Relaxed structures from a DFT study of the gas-phase abstraction WCl6 + CH3 → WCl5 + CH3Cl

They can include metastable forms and fragments. Learned potentials proposed many of the starting structures.

The products' complex (1 C, 6 Cl, 3 H and 1 W atoms, doublet), relaxed in ωB97X-D3(BJ):
11
pbc="F F F"
W 1.051 -0.221 1.06
Cl 1.714 0.701 -0.913
Cl -1.299 0.737 0.226
Cl 1.393 1.811 2.093
Cl 0.559 -2.192 -0.067
Cl -0.311 -0.859 2.749
Cl 3.001 -1.027 1.786
C -1.496 0.321 -1.498
H -1.121 -0.7 -1.636
H -2.569 0.387 -1.711
H -0.922 1.042 -2.089
